Relaxed structures from a DFT study of interstitial H in amorphous InGaZnO4 of low density (5.53 g/cm³)

They can include metastable forms and reference structures, such as a clean host or a free molecule. Learned potentials proposed many of the starting structures, and made any amorphous part.

A periodic cell (Ga24HIn24O96Zn24, charge -1), relaxed in r2SCAN:
169
Lattice="13.1425 0 0 0 13.1425 0 0 0 13.1425" pbc="T T T"
Zn 5.321 4.374 0.039
O 3.718 0.091 0.103
Zn 10.023 7.007 0.239
Zn 7.522 2.116 0.275
O 5.46 10.768 0.28
O 11.354 1.12 0.408
O 11.882 7.368 0.365
O 3.528 5.079 0.545
O 11.27 4.247 0.794
Ga 8.179 9.613 0.905
Ga 6.648 12.096 0.925
Ga 2.117 8.408 1.229
O 6.801 8.364 1.178
In 11.691 9.785 1.211
Zn 2.349 3.587 1.262
In 12.81 5.613 1.259
O 3.95 7.81 1.269
O 3.04 10.152 1.312
O 0.943 13.017 1.323
O 6.122 5.42 1.433
O 9.775 8.782 1.355
Ga 5.104 9.307 1.475
Ga 12.325 0.334 1.73
O 8.013 11.219 1.672
In 9.441 4.102 1.834
O 8.959 6.145 1.773
Zn 3.95 0.633 1.938
Ga 4.435 6.131 1.92
O 0.601 9.417 1.977
O 8.109 2.4 2.107
O 11.704 11.754 2.135
O 3.661 2.476 2.231
Ga 7.152 6.793 2.193
O 5.905 0.047 2.289
In 1.656 11.327 2.343
O 0.95 4.227 2.491
O 1.308 6.992 2.508
O 11.851 6.577 2.971
O 12.296 1.605 3.091
In 9.996 7.647 3.129
O 5.521 9.917 3.168
O 3.557 5.188 3.334
Ga 13.098 8.067 3.34
O 11.53 9.222 3.34
O 5.448 6.952 3.399
O 3.339 12.478 3.366
In 6.951 1.58 3.56
O 7.968 7.585 3.734
Ga 3.905 3.38 3.772
O 10.218 3.976 3.772
Ga 1.546 5.512 3.821
In 5.322 11.801 3.907
In 10.522 1.942 4.167
In 0.281 2.913 4.248
In 11.854 11.297 4.226
O 0.761 11.68 4.172
O 5.578 3.011 4.425
Zn 6.242 8.598 4.421
Zn 11.398 5.383 4.523
Ga 4.136 6.543 4.744
O 2.353 3.374 4.808
O 0.056 4.881 4.915
O 10.889 13.059 4.892
O 6.169 0.267 4.981
O 8.635 1.549 4.989
O 2.334 6.568 5.121
In 2.263 12.866 5.147
O 10.317 6.985 5.226
O 0.106 8.276 5.189
H 10.633 10.31 5.293
Zn 8.388 6.677 5.496
O 4.546 8.216 5.545
O 0.943 1.252 5.789
O 5.301 10.914 5.818
Zn 9.182 12.877 5.845
O 11.718 2.474 5.853
Zn 6.122 4.221 5.948
O 3.639 1.273 6.036
In 11.368 8.696 5.951
O 8.01 11.444 5.972
O 4.914 5.603 6.13
Ga 5.441 1.377 6.268
O 8.007 4.924 6.256
O 7.288 8.134 6.256
Ga 2.306 2.461 6.425
Zn 8.454 2.893 6.352
Zn 1.384 7.492 6.48
In 3.711 9.812 6.555
O 2.647 11.583 6.649
In 12.154 0.478 6.655
O 12.403 11.512 6.757
Zn 8.098 9.735 6.947
Ga 6.472 11.801 6.911
O 6.571 2.633 6.977
In 5.653 7.235 7.22
Zn 0.97 10.917 7.423
O 1.914 9.154 7.509
O 9.9 9.422 7.461
Zn 11.637 3.313 7.571
O 10.095 13.062 7.631
O 5.63 0.103 7.666
O 9.572 3.181 7.945
O 11.975 8.04 7.882
O 2.179 3.271 7.989
Zn 10.861 11.225 8.036
O 4.634 8.752 8.246
O 1.459 6.713 8.34
In 8.233 4.978 8.378
O 7.003 10.72 8.359
O 12.197 1.479 8.549
O 12.451 4.653 8.572
Zn 1.276 4.83 8.716
O 6.508 6.109 8.706
Ga 10.304 8.077 8.695
O 9.857 6.26 8.786
In 9.68 1.39 9.069
Ga 0.102 7.669 9.117
O 1.147 11.843 9.11
Ga 5.938 0.863 9.296
O 5.048 2.515 9.542
In 2.788 8.659 9.466
Zn 3.095 2.753 9.648
O 7.697 0.816 9.733
Ga 11.319 5.453 9.744
In 5.728 9.911 9.687
O 11.384 10.772 9.793
Ga 0.12 1.229 10.018
In 2.955 12.311 9.958
O 7.739 4.036 10.225
O 9.636 8.711 10.236
O 0.816 8.97 10.232
O 2.015 1.185 10.268
Zn 5.479 6.64 10.308
O 3.832 10.386 10.252
O 12.23 6.888 10.438
O 2.207 4.349 10.509
O 4.873 13.038 10.466
O 3.632 7.159 10.553
O 6.507 8.279 10.643
Ga 6.006 3.581 10.671
In 0.131 10.972 10.751
O 10.472 4.448 10.975
O 10.03 1.42 11.091
O 12.759 2.726 11.063
Ga 10.249 10.246 11.236
Ga 8.186 8.127 11.252
O 12.912 13.071 11.335
Zn 8.366 0.049 11.379
O 5.269 5.077 11.366
Ga 8.77 4.752 11.58
Ga 1.03 3.625 11.754
O 2.015 11.635 11.823
O 9.683 11.904 11.773
In 2.663 6.092 12.009
O 8.679 6.532 12.033
Zn 12.962 7.941 12.002
Zn 11.104 13.097 12.027
Zn 5.136 0.827 12.178
O 8.594 9.587 12.26
O 11.905 9.961 12.268
O 5.89 2.661 12.367
In 11.035 2.876 12.351
In 1.641 0.457 12.575
O 0.806 5.177 12.685
O 1.639 7.834 12.716
O 7.026 0.268 12.798
Zn 3.628 11.191 12.833
O 1.815 2.472 12.934
O 8.803 3.529 12.951

A periodic cell (Ga24HIn24O96Zn24, charge -1), relaxed in HSE06:
169
Lattice="13.1425 0 0 0 13.1425 0 0 0 13.1425" pbc="T T T"
Zn 5.317 4.404 0.017
O 3.709 0.105 0.121
Zn 10.008 7.003 0.237
Zn 7.512 2.125 0.285
O 11.87 7.316 0.349
O 5.449 10.773 0.32
O 11.346 1.111 0.401
O 3.528 5.112 0.526
O 11.269 4.21 0.799
Ga 8.194 9.611 0.903
Ga 6.647 12.098 0.952
Zn 2.352 3.604 1.238
In 12.788 5.592 1.243
Ga 2.103 8.421 1.242
O 6.817 8.37 1.191
In 11.672 9.814 1.227
O 3.948 7.842 1.286
O 2.997 10.165 1.348
O 0.916 13.006 1.315
O 6.113 5.443 1.422
O 9.786 8.779 1.36
Ga 5.129 9.304 1.499
Ga 12.308 0.345 1.734
O 8.032 11.221 1.65
In 9.444 4.089 1.832
O 8.961 6.128 1.771
Ga 4.432 6.154 1.91
Zn 3.95 0.645 1.958
O 0.563 9.428 1.973
O 8.087 2.42 2.116
O 11.683 11.767 2.148
O 3.659 2.492 2.214
Ga 7.159 6.788 2.188
O 5.905 0.046 2.308
In 1.621 11.335 2.353
O 0.954 4.25 2.471
O 1.312 7.027 2.519
O 11.851 6.581 2.956
O 12.294 1.615 3.098
In 9.999 7.64 3.122
O 5.547 9.943 3.175
O 3.555 5.205 3.318
Ga 13.08 8.077 3.332
O 11.506 9.225 3.347
O 5.447 6.962 3.392
O 3.327 12.487 3.378
In 6.956 1.589 3.572
Ga 3.911 3.4 3.745
O 7.98 7.564 3.724
O 10.227 3.963 3.759
Ga 1.544 5.535 3.798
In 5.3 11.813 3.923
In 10.54 1.952 4.202
In 0.3 2.919 4.226
In 11.843 11.308 4.228
O 0.739 11.696 4.166
O 5.582 3.032 4.386
Zn 6.249 8.596 4.412
Zn 11.405 5.378 4.503
Ga 4.136 6.554 4.736
O 2.365 3.35 4.784
O 0.066 4.873 4.883
O 10.898 13.066 4.908
O 6.164 0.279 4.974
O 8.645 1.559 4.99
O 2.34 6.561 5.116
In 2.248 12.867 5.144
O 10.323 6.987 5.213
O 0.097 8.269 5.179
H 10.69 10.327 5.332
Zn 8.398 6.673 5.492
O 4.549 8.224 5.535
O 0.95 1.258 5.772
O 5.288 10.931 5.828
O 11.732 2.476 5.868
Zn 6.119 4.219 5.92
In 11.374 8.677 5.95
Zn 9.191 12.885 5.862
O 8.012 11.454 5.987
O 3.638 1.257 6.053
O 4.928 5.617 6.109
O 7.292 8.135 6.243
Ga 5.435 1.355 6.28
O 8.005 4.925 6.272
Ga 2.314 2.458 6.408
Zn 8.437 2.889 6.369
Zn 1.385 7.489 6.471
In 3.718 9.802 6.555
O 2.638 11.551 6.595
In 12.166 0.489 6.66
O 12.423 11.548 6.791
Zn 8.111 9.735 6.943
Ga 6.474 11.786 6.921
O 6.549 2.633 6.955
In 5.667 7.23 7.196
O 9.911 9.409 7.45
Zn 0.99 10.92 7.434
O 1.933 9.144 7.506
Zn 11.628 3.281 7.612
O 5.654 0.097 7.676
O 10.097 13.072 7.655
O 11.976 8.042 7.882
O 9.556 3.162 7.965
O 2.2 3.281 7.963
Zn 10.888 11.232 8.049
O 4.637 8.716 8.231
O 1.441 6.711 8.334
In 8.231 4.993 8.383
O 6.989 10.696 8.356
O 12.237 1.47 8.544
O 12.444 4.646 8.587
Zn 1.272 4.824 8.704
O 6.519 6.133 8.695
Ga 10.309 8.077 8.694
O 9.859 6.259 8.787
In 9.636 1.379 9.08
Ga 0.101 7.674 9.117
O 1.18 11.821 9.13
Ga 5.927 0.853 9.31
O 5.055 2.508 9.55
In 2.788 8.652 9.451
Zn 3.091 2.754 9.632
In 5.72 9.871 9.662
O 7.682 0.803 9.754
Ga 11.319 5.458 9.751
O 11.411 10.738 9.799
Ga 0.129 1.22 10.027
In 2.961 12.304 9.992
O 7.745 4.046 10.218
O 9.619 8.717 10.219
O 0.828 8.966 10.228
O 3.835 10.383 10.178
O 2.017 1.181 10.269
Zn 5.465 6.643 10.297
O 12.22 6.902 10.43
O 2.195 4.343 10.504
O 4.861 13.046 10.48
O 3.61 7.158 10.555
Ga 6.019 3.573 10.669
O 6.5 8.283 10.661
In 0.145 10.962 10.749
O 10.482 4.453 10.987
O 10.027 1.418 11.084
O 12.759 2.706 11.079
Ga 8.185 8.125 11.246
Ga 10.263 10.229 11.233
O 5.288 5.072 11.342
O 12.922 13.053 11.331
Zn 8.354 0.024 11.399
Ga 8.778 4.747 11.578
Ga 1.032 3.613 11.748
O 9.693 11.891 11.732
O 2.029 11.638 11.837
In 2.634 6.105 12.007
O 8.679 6.528 12.015
Zn 12.948 7.942 12.014
Zn 11.104 13.096 12.012
Zn 5.135 0.832 12.193
In 11.03 2.864 12.346
O 8.62 9.564 12.266
O 11.904 9.953 12.287
O 5.892 2.669 12.368
In 1.635 0.453 12.583
O 0.812 5.159 12.69
O 1.628 7.831 12.734
O 7.022 0.264 12.818
O 1.808 2.461 12.929
O 8.806 3.529 12.949
Zn 3.614 11.216 12.908

A periodic cell (Ga24HIn24O96Zn24, charge -1), relaxed in r2SCAN:
169
Lattice="13.1425 0 0 0 13.1425 0 0 0 13.1425" pbc="T T T"
O 3.678 0.081 0.102
Zn 5.256 4.342 0.071
Zn 9.919 7.155 0.122
Zn 7.514 2.084 0.268
O 5.401 10.743 0.267
O 11.252 1.037 0.409
O 11.78 7.432 0.38
O 3.499 5.163 0.552
O 11.284 4.22 0.771
Ga 8.363 9.628 0.931
Ga 6.579 12.099 0.882
O 4.013 7.915 1.131
In 11.717 9.842 1.116
Zn 2.32 3.656 1.226
In 12.748 5.649 1.22
Ga 2.139 8.441 1.263
O 6.971 8.433 1.311
O 2.83 10.207 1.303
O 0.907 13.083 1.29
O 6.135 5.453 1.381
Ga 5.247 9.283 1.488
O 8.047 11.284 1.47
Ga 12.297 0.365 1.725
O 9.004 6.272 1.737
In 9.44 4.173 1.783
O 9.906 9.056 1.781
Zn 3.94 0.735 1.889
Ga 4.45 6.231 1.856
O 8.145 2.445 2.09
O 3.737 2.594 2.117
O 0.406 9.445 2.104
O 5.904 0.105 2.231
Ga 7.15 6.775 2.224
O 11.761 11.746 2.154
In 1.591 11.426 2.358
O 0.985 4.37 2.48
O 1.54 7.174 2.65
O 12.012 6.722 2.983
O 12.319 1.664 3.068
O 5.394 10.097 3.126
O 5.483 7.134 3.24
In 10.108 7.626 3.24
O 3.658 5.272 3.315
O 3.295 12.638 3.346
In 6.964 1.664 3.532
Ga 0.092 8.135 3.451
Ga 3.992 3.463 3.681
O 10.314 4.071 3.692
Ga 1.728 5.596 3.843
In 5.243 11.973 3.895
O 8.097 7.133 3.95
O 11.414 9.353 4.055
In 10.546 2.036 4.15
In 0.355 2.963 4.203
O 0.812 11.76 4.207
O 5.657 3.141 4.326
H 7.721 7.987 4.339
In 11.918 11.382 4.277
Zn 11.585 5.352 4.5
O 2.449 3.34 4.729
Ga 4.387 6.682 4.723
Zn 6.242 9.312 4.684
O 6.14 0.378 4.92
O 8.662 1.594 4.949
O 0.236 4.927 4.938
O 10.894 13.099 4.86
O 2.603 6.524 5.223
O 10.521 6.846 5.249
In 2.293 12.934 5.188
O 0.332 8.195 5.273
O 4.787 8.322 5.596
O 0.951 1.32 5.785
O 11.723 2.532 5.843
Zn 8.738 6.369 5.772
O 5.371 10.952 5.813
Zn 9.179 12.972 5.825
Zn 6.165 4.163 5.942
O 5.341 5.797 6.014
In 11.593 8.561 6.027
Zn 8.315 9.587 5.984
O 8.04 11.546 6.026
O 3.638 1.281 6.142
Ga 5.441 1.275 6.354
Ga 2.333 2.535 6.405
O 8.081 4.71 6.36
Zn 8.448 2.747 6.462
Zn 1.583 7.401 6.545
In 12.156 0.506 6.635
In 3.792 9.828 6.647
O 12.38 11.45 6.578
O 2.686 11.586 6.638
O 6.527 2.579 7.004
O 9.992 9.592 7.001
O 8.145 7.724 7.124
Ga 6.574 11.64 7.093
In 6.01 7.329 7.27
Zn 0.978 10.92 7.342
O 1.964 9.162 7.474
Zn 11.582 3.296 7.615
O 10.147 13.072 7.592
O 5.645 13.137 7.692
Zn 10.783 11.178 7.911
O 9.567 3.073 8.025
O 2.191 3.376 7.953
O 11.633 7.908 7.987
Ga 9.7 8.046 8.292
O 4.699 8.646 8.263
O 1.318 6.775 8.404
O 12.22 1.474 8.527
In 8.146 4.875 8.469
O 12.372 4.683 8.579
O 6.995 10.697 8.572
Zn 1.176 4.854 8.744
O 6.419 6.01 8.813
O 9.704 6.194 8.897
O 1.068 11.894 9.02
In 9.664 1.296 9.106
Ga 13.002 7.67 9.142
Ga 5.908 0.779 9.326
In 2.688 8.565 9.409
O 4.989 2.43 9.578
Zn 3.037 2.763 9.62
O 7.676 0.715 9.722
O 11.36 10.784 9.684
Ga 11.216 5.477 9.758
In 5.648 9.857 9.768
O 9.341 8.84 9.93
In 2.908 12.291 9.893
Ga 0.082 1.178 10.018
O 3.694 10.344 10.082
O 0.714 8.962 10.179
O 1.978 1.171 10.255
O 7.669 3.875 10.265
Zn 5.415 6.627 10.366
O 2.134 4.349 10.497
O 4.826 12.965 10.485
O 12.214 6.799 10.552
O 3.576 7.183 10.595
Ga 5.913 3.539 10.699
In 0.107 10.976 10.672
O 10.439 4.32 10.925
O 6.424 8.289 10.862
O 9.992 1.282 11.123
O 12.731 2.66 11.091
Ga 8.18 8.034 11.137
Ga 10.263 10.132 11.065
O 12.841 13.025 11.332
O 5.158 5.026 11.381
Zn 8.318 13.05 11.357
Ga 8.75 4.655 11.539
Ga 0.977 3.615 11.748
O 1.995 11.645 11.771
O 9.589 11.698 11.766
O 8.646 6.432 11.918
In 2.599 6.108 12.015
Zn 12.918 7.964 12.009
Zn 11.014 12.955 12.048
Zn 5.09 0.818 12.16
O 11.921 9.95 12.175
In 10.993 2.796 12.347
O 5.841 2.639 12.414
O 9.074 9.049 12.435
In 1.623 0.467 12.533
O 6.988 0.257 12.748
O 0.781 5.163 12.705
O 1.55 7.822 12.801
O 1.806 2.486 12.926
O 8.812 3.485 12.949
Zn 3.555 11.19 12.87

A periodic cell (Ga24HIn24O96Zn24, charge -1), relaxed in HSE06:
169
Lattice="13.1425 0 0 0 13.1425 0 0 0 13.1425" pbc="T T T"
Zn 5.288 4.373 0.035
O 3.671 0.075 0.12
Zn 9.92 7.142 0.145
Zn 7.512 2.087 0.273
O 11.792 7.308 0.33
O 5.398 10.741 0.32
O 11.269 1.035 0.388
O 3.523 5.174 0.528
O 11.284 4.156 0.788
Ga 8.389 9.628 0.933
Ga 6.585 12.095 0.919
O 4.077 7.923 1.113
In 11.693 9.95 1.121
Zn 2.328 3.661 1.197
In 12.725 5.596 1.19
Ga 2.224 8.391 1.213
O 7.013 8.432 1.335
O 2.75 10.18 1.32
O 0.871 13.03 1.283
O 6.158 5.457 1.373
Ga 5.309 9.272 1.524
O 8.06 11.273 1.477
Ga 12.284 0.386 1.734
O 9.953 9.014 1.72
In 9.441 4.158 1.783
Ga 4.479 6.224 1.843
O 9.017 6.25 1.758
Zn 3.932 0.716 1.912
O 8.127 2.455 2.096
O 3.695 2.572 2.136
Ga 7.179 6.765 2.228
O 0.276 9.494 2.194
O 11.684 11.797 2.178
O 5.9 0.096 2.256
In 1.537 11.394 2.387
O 0.989 4.385 2.457
O 1.611 7.201 2.609
O 12.026 6.755 2.967
O 12.315 1.683 3.073
O 5.408 10.114 3.145
O 5.495 7.129 3.228
O 3.671 5.272 3.294
In 10.13 7.68 3.265
Ga 0.168 8.079 3.406
O 3.281 12.6 3.354
In 6.971 1.669 3.545
Ga 3.997 3.464 3.668
O 10.324 4.057 3.679
Ga 1.754 5.56 3.821
O 8.123 7.15 3.941
In 5.23 11.977 3.923
In 10.558 2.048 4.182
In 0.357 2.965 4.205
O 11.098 9.479 4.209
O 0.747 11.816 4.197
O 5.664 3.155 4.295
H 7.746 7.985 4.339
In 11.868 11.394 4.292
Zn 11.586 5.359 4.468
O 2.451 3.382 4.721
Ga 4.381 6.71 4.705
Zn 6.262 9.332 4.708
O 6.134 0.388 4.915
O 0.239 4.928 4.898
O 10.894 13.127 4.888
O 8.667 1.618 4.955
O 2.583 6.566 5.165
O 10.533 6.837 5.237
O 0.277 8.267 5.218
In 2.265 12.945 5.165
O 4.776 8.339 5.576
O 0.962 1.348 5.75
Zn 8.748 6.378 5.767
O 5.38 10.966 5.843
O 11.738 2.538 5.851
Zn 6.158 4.184 5.92
Zn 8.371 9.641 5.943
Zn 9.186 13.009 5.859
O 5.326 5.818 5.992
In 11.548 8.567 6.03
O 3.635 1.287 6.096
O 8.05 11.589 6.09
Ga 5.433 1.274 6.351
Ga 2.344 2.544 6.383
O 8.074 4.724 6.371
Zn 8.426 2.769 6.473
Zn 1.549 7.436 6.492
In 12.162 0.516 6.638
In 3.801 9.832 6.638
O 12.383 11.49 6.607
O 2.671 11.562 6.556
O 6.501 2.595 6.976
O 9.972 9.596 7.072
Ga 6.576 11.645 7.131
In 6.021 7.331 7.243
O 8.153 7.673 7.156
Zn 0.991 10.932 7.339
O 1.985 9.158 7.454
O 10.156 13.105 7.633
O 5.639 0.013 7.695
Zn 11.581 3.261 7.651
O 2.221 3.382 7.929
Zn 10.789 11.196 7.938
O 9.557 3.063 8.035
O 11.631 7.9 7.972
O 4.727 8.651 8.236
O 1.302 6.774 8.348
Ga 9.694 8.048 8.306
O 12.31 1.472 8.498
In 8.141 4.924 8.466
O 12.374 4.668 8.587
Zn 1.182 4.853 8.716
O 6.961 10.795 8.669
O 6.388 5.998 8.775
O 9.713 6.191 8.925
O 1.113 11.855 9.04
In 9.587 1.306 9.118
Ga 13.006 7.663 9.119
Ga 5.885 0.759 9.34
In 2.684 8.562 9.386
O 4.996 2.418 9.583
Zn 3.04 2.751 9.601
O 11.372 10.767 9.709
O 7.646 0.72 9.762
Ga 11.229 5.469 9.765
In 5.642 9.824 9.766
O 9.342 8.827 9.949
In 2.914 12.266 9.946
Ga 0.105 1.163 10.016
O 3.697 10.32 10.056
O 0.72 8.954 10.154
O 1.991 1.156 10.262
O 7.679 3.907 10.253
Zn 5.396 6.615 10.331
O 2.125 4.33 10.487
O 12.248 6.785 10.53
O 3.545 7.153 10.55
O 4.81 12.965 10.507
Ga 5.934 3.527 10.684
In 0.116 10.953 10.667
O 6.424 8.268 10.849
O 10.459 4.33 10.951
O 9.988 1.28 11.11
O 12.731 2.632 11.095
Ga 8.177 8.027 11.15
Ga 10.263 10.122 11.075
O 5.162 5.012 11.347
O 12.86 13.001 11.316
Zn 8.306 13.023 11.379
Ga 8.765 4.657 11.541
Ga 0.984 3.579 11.737
O 2.002 11.627 11.796
O 9.606 11.694 11.767
O 8.643 6.429 11.928
In 2.596 6.071 11.98
Zn 12.919 7.936 12.018
Zn 11.029 12.963 12.019
Zn 5.091 0.815 12.182
O 11.926 9.932 12.199
In 10.991 2.783 12.339
O 5.854 2.642 12.404
O 9.058 9.061 12.429
In 1.614 0.441 12.55
O 0.815 5.114 12.715
O 6.985 0.244 12.777
O 1.577 7.794 12.777
O 1.798 2.453 12.924
O 8.815 3.485 12.948
Zn 3.547 11.19 12.941

A periodic cell (Ga24HIn24O96Zn24, charge -1), relaxed in r2SCAN:
169
Lattice="13.1425 0 0 0 13.1425 0 0 0 13.1425" pbc="T T T"
O 3.668 0.114 0.134
Zn 5.306 4.342 0.147
O 11.29 1.083 0.281
Zn 10.028 7.099 0.327
O 5.397 10.778 0.288
Zn 7.662 2.081 0.374
O 11.908 7.472 0.39
O 3.53 5.145 0.565
O 11.418 4.311 0.762
Ga 6.604 12.101 0.945
O 4.112 7.927 0.983
Ga 2.271 8.377 0.997
Ga 8.399 9.632 0.957
In 11.712 9.789 1.056
O 2.596 10.183 1.206
O 0.776 12.954 1.183
Zn 2.291 3.678 1.275
In 12.903 5.747 1.308
O 7.028 8.4 1.312
O 6.168 5.479 1.44
Ga 5.335 9.273 1.43
Ga 12.18 0.274 1.63
O 8.039 11.25 1.571
O 9.929 8.868 1.679
Ga 4.466 6.26 1.825
Zn 3.907 0.711 1.946
In 9.658 4.129 1.882
O 9.075 6.178 1.894
O 11.449 11.732 1.986
O 3.668 2.57 2.212
O 1.423 7.25 2.233
O 5.885 0.072 2.28
O 8.409 2.29 2.257
Ga 7.224 6.746 2.306
In 1.47 11.393 2.408
O 0.955 4.312 2.646
O 0.035 9.679 2.55
O 12.024 1.459 3.043
O 11.993 6.764 3.093
O 5.348 10.038 3.09
O 5.427 7.212 3.218
O 3.668 5.332 3.284
O 3.207 12.549 3.285
In 10.008 7.686 3.384
Ga 0.233 8.042 3.417
In 6.895 1.631 3.548
Ga 4.106 3.545 3.665
O 10.673 3.904 3.717
O 7.948 7.353 3.979
In 5.158 11.874 3.952
In 10.229 1.787 4.08
O 5.832 3.336 4.144
In 11.698 11.355 4.081
O 0.497 12.113 4.07
In 12.97 2.939 4.152
Ga 1.783 5.196 4.172
Zn 6.422 8.852 4.254
O 10.697 9.554 4.325
H 8.734 9.945 4.539
Zn 11.588 5.468 4.651
Ga 4.304 6.722 4.674
O 5.767 0.5 4.872
O 2.686 3.648 4.888
O 7.847 10.047 4.927
O 10.526 12.893 4.919
O 2.445 6.737 5.003
O 8.438 1.538 5.057
In 2.132 13.059 5.057
O 0.168 4.76 5.153
O 0.189 8.314 5.233
O 10.413 6.844 5.35
O 0.845 1.544 5.553
O 4.993 8.296 5.562
Zn 8.515 6.485 5.689
O 11.45 2.335 5.829
Zn 6.072 4.174 5.919
O 5.494 11.088 5.883
O 5.048 5.71 6.02
In 11.454 8.672 6.044
Zn 8.852 12.818 6.035
O 2.608 11.395 6.096
O 3.406 1.276 6.226
Ga 2.184 2.643 6.35
Ga 5.212 1.257 6.438
O 7.961 4.772 6.369
Zn 8.279 2.76 6.5
Zn 1.512 7.529 6.479
In 3.965 9.865 6.548
In 11.981 0.4 6.569
O 12.386 11.42 6.611
Zn 8.053 9.67 6.81
Ga 6.758 12.006 6.942
O 6.331 2.587 6.992
O 8.021 7.711 7.216
Zn 1.075 10.915 7.207
In 5.895 7.155 7.271
O 9.935 9.603 7.268
O 2.135 9.177 7.407
Zn 11.535 3.227 7.552
O 10.094 13.009 7.655
O 5.463 0.003 7.805
O 11.664 7.858 7.94
O 9.462 3.083 8.022
O 2.085 3.367 7.966
Zn 10.864 11.182 7.99
O 4.774 8.639 8.209
O 7.114 10.665 8.239
O 1.311 6.76 8.274
O 12.242 1.447 8.447
Ga 9.77 7.996 8.377
O 12.306 4.625 8.524
In 8.146 4.87 8.494
Zn 1.115 4.871 8.691
O 6.331 5.853 8.806
O 1.283 11.828 8.916
O 9.693 6.188 8.953
In 9.618 1.299 9.093
Ga 13.062 7.679 9.076
Ga 5.88 0.873 9.37
In 2.791 8.647 9.375
O 4.999 2.529 9.649
Zn 3.043 2.811 9.584
In 5.819 9.855 9.586
O 7.649 0.734 9.737
Ga 11.244 5.465 9.748
O 11.461 10.789 9.724
Ga 0.136 1.258 9.938
In 3.032 12.336 9.899
O 9.45 8.811 10.001
O 3.893 10.404 9.991
O 0.786 8.992 10.055
O 2.018 1.206 10.227
O 7.696 3.983 10.382
Zn 5.48 6.651 10.371
O 2.129 4.379 10.491
O 12.311 6.769 10.488
O 3.633 7.163 10.466
In 0.222 10.998 10.592
O 4.878 13.062 10.593
O 6.546 8.294 10.744
Ga 5.939 3.614 10.776
O 12.769 2.723 11.032
O 10.46 4.402 10.992
O 9.982 1.385 11.093
Ga 10.328 10.176 11.091
Ga 8.271 8.073 11.228
O 12.91 13.058 11.214
Zn 8.335 13.137 11.402
O 5.147 5.091 11.464
Ga 8.791 4.728 11.662
O 2.063 11.659 11.714
O 9.653 11.796 11.658
Ga 1.007 3.633 11.779
In 2.721 6.033 11.911
Zn 12.97 7.945 11.943
Zn 11.084 13.034 11.894
O 8.727 6.507 12.091
O 12.002 9.931 12.144
Zn 5.136 0.879 12.271
In 11.059 2.866 12.336
O 9.051 9.256 12.412
In 1.61 0.465 12.516
O 5.944 2.68 12.497
O 1.681 7.841 12.519
O 7.056 0.291 12.85
O 0.909 5.15 12.798
Zn 3.547 11.237 12.93
O 1.782 2.477 12.971
O 8.881 3.534 13.07
